Relaxed surfaces of Cd2Si2As3P (C2)

Miller indices refer to the conventional cell with roughly a = 12.2 Å, b = 5.9 Å, c = 5.8 Å, beta = 118.0°. A slab's termination, or an adsorbate's site, needn't be the most stable one. Unless it was free, the lattice is the bulk crystal's, which may come from another functional.

A (11-1) slab (9 As, 6 Cd, 3 P and 6 Si atoms), relaxed in r2SCAN+rVV10 with the first 8 atoms held:
24
Lattice="6.7641 0 0 -1.7664 6.5775 0 0 0 25.0258" pbc="T T F"
As 0.682 0.98 11.32
Si 0.801 3.328 11.493
Cd 3.251 6.516 11.49
P 2.957 3.979 11.684
As -0.419 4.015 13.387
Si 4.104 3.32 13.517
Cd 1.588 0.047 13.627
As 4.044 0.974 13.706
As 3.368 4.171 6.85
P 0.585 0.502 7.459
Cd 1.144 3.047 7.686
Si 3.555 6.186 7.835
As 3.887 0.796 9.221
Si 1.652 0.025 9.37
Cd 4.066 3.463 9.389
As -0.194 4.26 9.594
As 3.107 4.277 15.405
Si 5.032 0.04 15.65
P 0.427 0.751 15.844
Cd 0.642 3.356 15.758
Si 0.023 6.18 17.172
Cd 4.412 3.094 17.336
As 3.92 0.487 17.68
As -0.155 4.2 18.217

A (101) slab (18 As, 12 Cd, 6 P and 12 Si atoms), relaxed in r2SCAN+rVV10:
48
Lattice="5.8603 0 0 0 15.7829 0 0 0 24.6133" pbc="T T F"
As 4.291 0.007 6.815
As 3.912 4.392 7.041
P 4.682 12.182 7.169
As 4.229 8.529 7.386
Cd 5.362 2.303 7.635
Cd 5.573 6.239 7.814
Si 5.451 14.169 7.821
Si 5.523 10.33 8.015
Cd 2.991 12.349 9.148
Cd 3.147 0.532 9.214
Si 2.998 4.478 9.162
P 1.752 6.384 9.325
Si 2.938 8.282 9.347
As 1.535 10.198 9.297
As 1.512 2.614 9.364
As 1.3 14.347 9.386
As 4.403 4.385 11.099
Si 0.056 2.58 11.249
P 4.731 0.636 11.266
Cd 0.119 6.495 11.309
As 4.195 8.476 11.344
As 4.421 12.652 11.382
Si 0.042 14.484 11.381
Cd 0.044 10.488 11.509
Cd 2.974 0.77 13.104
Si 2.972 12.557 13.232
As 1.49 14.389 13.231
As 1.265 2.782 13.269
Cd 3.049 4.763 13.304
P 1.801 10.622 13.348
Si 2.986 8.678 13.364
As 1.473 6.873 13.514
As 4.442 8.644 15.249
As 4.23 12.694 15.227
As 4.465 1.06 15.316
Si 0.008 2.976 15.266
P 4.682 4.874 15.289
Cd 0.217 10.726 15.399
Si 0.068 6.78 15.451
Cd 0.061 14.692 15.465
Si 2.593 0.928 16.598
Cd 2.643 5.019 16.8
Si 2.521 12.872 16.792
Cd 2.431 8.955 16.978
As 1.299 2.729 17.228
P 1.752 14.859 17.444
As 0.982 6.867 17.572
As 1.361 11.251 17.798

A (11-1) slab (9 As, 6 Cd, 3 P and 6 Si atoms), relaxed in r2SCAN+rVV10 with the first 8 atoms held:
24
Lattice="6.7641 0 0 -1.7664 6.5775 0 0 0 25.0675" pbc="T T F"
As -0.419 4.015 11.32
Si 4.104 3.32 11.45
Cd 1.588 0.047 11.56
As 4.044 0.974 11.639
As 3.141 4.265 13.384
Si 5.026 0.036 13.557
Cd 0.713 3.224 13.554
P 0.419 0.687 13.747
As 3.991 0.663 6.817
As 0.06 4.209 7.357
Cd 4.419 3.071 7.767
Si 0.368 6.498 7.831
As 0.612 0.953 9.245
Cd 3.108 6.545 9.289
Si 0.799 3.317 9.404
P 2.95 3.992 9.641
As 3.8 0.724 15.428
Si 1.558 0.019 15.599
Cd 3.933 3.328 15.775
As -0.332 4.233 15.804
Si 1.194 3.218 17.225
Cd 3.483 6.29 17.363
As 0.882 0.911 17.673
P 2.987 3.925 18.149

A (30-1) slab (18 As, 12 Cd, 6 P and 12 Si atoms), relaxed in r2SCAN+rVV10:
48
Lattice="5.8603 0 0 0 15.9419 0 0 0 24.5249" pbc="T T F"
As 4.347 12.224 6.818
P 4.761 7.912 7.146
As 4.045 15.884 7.098
As 4.451 3.666 7.386
Cd 3.221 6.018 7.741
Cd 3.35 9.935 7.695
Si 3.22 13.846 7.863
Si 3.136 1.878 8.005
Si 5.644 7.814 9.149
Cd 5.677 11.801 9.138
As 1.248 1.943 9.243
Cd 5.776 15.63 9.165
As 1.119 5.841 9.29
Si 5.726 3.875 9.36
As 1.317 9.631 9.39
P 1.597 13.719 9.386
As 4.286 7.84 11.11
P 4.538 3.696 11.281
Cd 2.843 5.638 11.295
Si 2.749 9.624 11.288
As 4.026 11.625 11.252
Si 2.757 13.618 11.327
As 4.258 15.435 11.34
Cd 2.885 1.74 11.356
Si 5.679 3.559 13.236
Cd 5.774 7.545 13.23
P 1.608 9.486 13.244
Cd 5.815 11.442 13.169
As 1.328 13.69 13.185
Si 5.687 15.507 13.198
As 1.096 1.557 13.273
As 1.355 5.343 13.415
As 4.247 3.552 15.135
P 4.527 15.405 15.139
As 4.049 7.341 15.234
Si 2.796 9.308 15.165
As 4.178 11.239 15.282
Cd 2.747 1.381 15.387
Si 2.714 5.368 15.376
Cd 2.845 13.494 15.36
Si 0.206 11.305 16.52
Si 0.29 15.279 16.661
Cd 0.42 3.248 16.83
Cd 0.291 7.165 16.784
As 1.521 9.517 17.138
P 1.831 5.271 17.378
As 1.115 13.24 17.427
As 1.417 0.958 17.707

A (210) slab (18 As, 12 Cd, 6 P and 12 Si atoms), relaxed in r2SCAN+rVV10 with the first 16 atoms held:
48
Lattice="5.8221 0 0 0.1083 15.9184 0 0 0 24.6427" pbc="T T F"
As 5.822 7.336 11.155
Si 4.355 1.511 11.318
As 5.57 3.527 11.307
Si 4.324 5.52 11.286
As 0.252 11.48 11.313
Cd 4.458 13.55 11.32
Cd 4.33 9.51 11.386
P 5.876 15.675 11.505
As 2.857 1.534 13.138
As 3.109 5.678 13.296
Cd 1.493 7.748 13.303
Si 1.498 11.628 13.301
As 2.714 13.644 13.289
Si 1.467 15.636 13.269
Cd 1.364 3.709 13.369
P 2.911 9.873 13.487
As 0.116 2.963 6.874
As 0.564 7.169 7.089
As 5.752 15.13 7.07
P 0.174 11.468 7.495
Si 4.821 1.261 7.797
Cd 4.792 5.202 7.758
Cd 4.843 9.142 7.758
Si 4.791 13.23 8.007
Cd 1.413 3.485 9.201
Si 1.431 7.299 9.23
As 2.863 13.196 9.197
As 3.098 1.392 9.348
As 2.73 9.299 9.301
Si 1.477 11.266 9.309
Cd 1.413 15.385 9.328
P 2.909 5.56 9.494
As 5.822 11.635 15.157
Si 4.366 5.867 15.284
As 5.58 7.86 15.293
As 0.231 15.781 15.254
Cd 4.275 1.885 15.369
P 5.682 4.008 15.445
Si 4.253 9.84 15.358
Cd 4.288 13.775 15.436
Si 1.702 3.906 16.597
Si 1.967 15.856 16.792
Cd 1.819 8.058 16.881
Cd 1.949 12.023 16.93
As 3.03 5.684 17.225
As 2.648 2.003 17.532
As 3.441 9.971 17.521
P 3.021 14.242 17.681
